Relaxed crystal structures

Y6Ni2Ag (Immm), relaxed in r2SCAN:
{"group": "Immm", "cell": {"a": 9.413, "b": 9.637, "c": 9.884}, "sites": [["Y", "8l", 0, 0.3065, 0.2375], ["Y", "8m", 0.1906, 0, 0.1733], ["Y", "8n", 0.2825, 0.3204, 0], ["Ni", "4g", 0, 0.1514, 0], ["Ni", "4i", 0, 0, 0.3828], ["Ag", "2b", 0, 0.5, 0.5], ["Ag", "2d", 0.5, 0, 0.5]]}

Y12Fe5Pb (Immm), relaxed in r2SCAN:
{"group": "Immm", "cell": {"a": 9.526, "b": 9.699, "c": 10.068}, "sites": [["Y", "8l", 0, 0.3014, 0.2206], ["Y", "8m", 0.2003, 0, 0.1871], ["Y", "8n", 0.2802, 0.317, 0], ["Fe", "4g", 0, 0.1173, 0], ["Fe", "4i", 0, 0, 0.3925], ["Pb", "2b", 0, 0.5, 0.5], ["Fe", "2d", 0.5, 0, 0.5]]}

Y12MnCo4Pb (Immm), relaxed in r2SCAN:
{"group": "Immm", "cell": {"a": 9.525, "b": 9.625, "c": 10.005}, "sites": [["Y", "8l", 0, 0.2943, 0.2183], ["Y", "8m", 0.1976, 0, 0.1864], ["Y", "8n", 0.2906, 0.3151, 0], ["Co", "4g", 0, 0.1169, 0], ["Co", "4i", 0, 0, 0.3916], ["Pb", "2b", 0, 0.5, 0.5], ["Mn", "2d", 0.5, 0, 0.5]]}

Y12FeCo4Pb (Immm), relaxed in r2SCAN:
{"group": "Immm", "cell": {"a": 9.463, "b": 9.641, "c": 9.924}, "sites": [["Y", "8l", 0, 0.2992, 0.2118], ["Y", "8m", 0.1974, 0, 0.187], ["Y", "8n", 0.2897, 0.3155, 0], ["Co", "4g", 0, 0.1157, 0], ["Co", "4i", 0, 0, 0.3915], ["Pb", "2b", 0, 0.5, 0.5], ["Fe", "2d", 0.5, 0, 0.5]]}

Y12Fe2Ru3Pb (Immm), relaxed in r2SCAN:
{"group": "Immm", "cell": {"a": 9.423, "b": 9.702, "c": 10.095}, "sites": [["Y", "8l", 0, 0.3108, 0.2295], ["Y", "8m", 0.1846, 0, 0.1726], ["Y", "8n", 0.2691, 0.3239, 0], ["Ru", "4g", 0, 0.1608, 0], ["Fe", "4i", 0, 0, 0.3934], ["Pb", "2b", 0, 0.5, 0.5], ["Ru", "2d", 0.5, 0, 0.5]]}

Lu4Y8Fe4GaPb (Immm), relaxed in r2SCAN:
{"group": "Immm", "cell": {"a": 9.478, "b": 9.589, "c": 9.972}, "sites": [["Y", "8l", 0, 0.2955, 0.2282], ["Lu", "8m", 0.196, 0, 0.1847], ["Y", "8n", 0.2785, 0.3164, 0], ["Fe", "4g", 0, 0.1162, 0], ["Fe", "4i", 0, 0, 0.3906], ["Pb", "2b", 0, 0.5, 0.5], ["Ga", "2d", 0.5, 0, 0.5]]}

Y12Fe2Ni2GaPb (Immm), relaxed in r2SCAN:
{"group": "Immm", "cell": {"a": 9.664, "b": 9.733, "c": 9.82}, "sites": [["Y", "8l", 0, 0.2936, 0.2275], ["Y", "8m", 0.1962, 0, 0.1775], ["Y", "8n", 0.2802, 0.322, 0], ["Ni", "4g", 0, 0.1348, 0], ["Fe", "4i", 0, 0, 0.3885], ["Pb", "2b", 0, 0.5, 0.5], ["Ga", "2d", 0.5, 0, 0.5]]}

Y12Fe2Ni2CuPb (Immm), relaxed in r2SCAN:
{"group": "Immm", "cell": {"a": 9.566, "b": 9.733, "c": 9.857}, "sites": [["Y", "8l", 0, 0.301, 0.2162], ["Y", "8m", 0.1952, 0, 0.1772], ["Y", "8n", 0.2864, 0.3196, 0], ["Ni", "4g", 0, 0.1339, 0], ["Fe", "4i", 0, 0, 0.3883], ["Pb", "2b", 0, 0.5, 0.5], ["Cu", "2d", 0.5, 0, 0.5]]}

Y12Fe5Pb (Immm), relaxed in LDA:
{"group": "Immm", "cell": {"a": 9.251, "b": 9.148, "c": 9.671}, "sites": [["Y", "8l", 0, 0.3057, 0.2098], ["Y", "8m", 0.1964, 0, 0.189], ["Y", "8n", 0.2862, 0.3143, 0], ["Fe", "4g", 0, 0.1147, 0], ["Fe", "4i", 0, 0, 0.3944], ["Pb", "2b", 0, 0.5, 0.5], ["Fe", "2d", 0.5, 0, 0.5]]}
